Relaxed structures: Nb(110) on TaN-ended Ta2N(11−21) (ε-Fe2N structure)

The metal film is strained to fit the substrate, and the learned potential PET-MAD placed it. DFT then relaxed the substrate's upper half and the film's two nearest planes, with the rest of the film rigid.

The substrate's slab alone (24 N and 48 Ta atoms), relaxed in r2SCAN+rVV10:
72
Lattice="7.2167 0 0 -2.8489 14.1494 0 0 0 28.3776" pbc="T T F"
N 6.233 2.823 5.509
N 2.696 5.732 5.5
N 4.808 9.898 5.509
N 1.272 12.807 5.5
N 2.428 1.993 6.25
N -0.888 6.657 6.272
Ta 1.23 6.898 6.319
N 1.003 9.068 6.25
N -2.313 13.731 6.272
Ta -0.195 13.973 6.319
Ta 4.594 2.221 6.433
Ta -0.627 4.531 6.443
Ta 3.169 9.295 6.433
Ta -2.051 11.605 6.443
Ta 0.334 1.699 6.528
Ta -1.09 8.774 6.528
Ta 2.252 4.109 6.603
Ta 4.216 6.408 6.634
Ta 0.828 11.184 6.603
Ta 2.791 13.482 6.634
N 4.171 0.513 7.636
N 2.747 7.588 7.636
Ta 4.566 4.19 8.512
Ta 3.141 11.264 8.512
Ta 2.63 1.798 8.577
Ta -0.744 6.535 8.567
Ta 1.205 8.873 8.577
Ta -2.169 13.609 8.567
N 2.437 3.913 8.749
N 1.012 10.988 8.749
Ta 5.608 1.317 8.951
Ta 0.323 3.675 8.95
Ta 2.253 6.033 8.95
Ta 4.183 8.392 8.951
Ta -1.102 10.75 8.95
Ta 0.828 13.107 8.95
N 2.186 0.202 9.929
N 6.064 4.921 9.909
N 0.762 7.277 9.929
N 4.639 11.996 9.909
Ta 0.672 1.397 10.906
Ta 2.636 3.751 10.883
Ta 4.545 6.093 10.89
Ta -0.752 8.472 10.906
Ta 1.211 10.826 10.883
Ta 3.121 13.168 10.89
N 5.786 1.165 11.14
N 4.362 8.239 11.14
Ta 5.628 3.311 11.245
Ta 4.204 10.386 11.245
Ta 3.678 0.937 11.301
Ta 0.317 5.658 11.281
Ta 2.253 8.011 11.301
Ta -1.107 12.733 11.281
N 2.136 2.181 12.268
N 0.711 9.256 12.268
Ta 6.002 1.037 13.228
Ta 0.628 3.438 13.153
Ta 2.575 5.771 13.171
Ta 4.577 8.111 13.228
Ta -0.796 10.513 13.153
Ta 1.151 12.846 13.171
Ta 1.605 0.533 13.449
Ta 3.693 3.016 13.411
Ta 5.526 5.312 13.439
Ta 0.181 7.608 13.449
Ta 2.268 10.091 13.411
Ta 4.101 12.387 13.439
N 5.766 3.152 13.602
N 0.449 5.518 13.586
N 4.342 10.226 13.602
N -0.975 12.593 13.586

The strained film alone (52 Nb atoms), relaxed in r2SCAN+rVV10:
52
Lattice="7.2167 0 0 -2.8489 14.1494 0 0 0 28.3776" pbc="T T F"
Nb 4.537 0.856 16.009
Nb -0.123 1.944 16.009
Nb 2.434 3.032 16.009
Nb 4.99 4.121 16.009
Nb 0.33 5.209 16.009
Nb 2.887 6.298 16.009
Nb 5.443 7.386 16.009
Nb 0.783 8.475 16.009
Nb 3.339 9.563 16.009
Nb -1.321 10.651 16.009
Nb 1.236 11.74 16.009
Nb 3.792 12.828 16.009
Nb -0.868 13.917 16.009
Nb 6.867 0.309 18.201
Nb 2.207 1.398 18.201
Nb 4.763 2.486 18.201
Nb 0.103 3.575 18.201
Nb 2.66 4.663 18.201
Nb 5.216 5.751 18.201
Nb 0.556 6.84 18.201
Nb 3.113 7.928 18.201
Nb -1.548 9.017 18.201
Nb 1.009 10.105 18.201
Nb 3.565 11.193 18.201
Nb -1.095 12.282 18.201
Nb 1.462 13.37 18.201
Nb 4.539 0.853 20.519
Nb -0.121 1.941 20.519
Nb 2.435 3.03 20.519
Nb 4.992 4.118 20.519
Nb 0.331 5.207 20.519
Nb 2.888 6.295 20.519
Nb 5.444 7.383 20.519
Nb 0.784 8.472 20.519
Nb 3.341 9.56 20.519
Nb -1.319 10.649 20.519
Nb 1.237 11.737 20.519
Nb 3.794 12.825 20.519
Nb -0.867 13.914 20.519
Nb 6.869 0.309 22.849
Nb 2.209 1.397 22.849
Nb 4.765 2.485 22.849
Nb 0.105 3.574 22.849
Nb 2.662 4.662 22.849
Nb 5.218 5.751 22.849
Nb 0.558 6.839 22.849
Nb 3.114 7.928 22.849
Nb -1.546 9.016 22.849
Nb 1.011 10.104 22.849
Nb 3.567 11.193 22.849
Nb -1.093 12.281 22.849
Nb 1.464 13.37 22.849
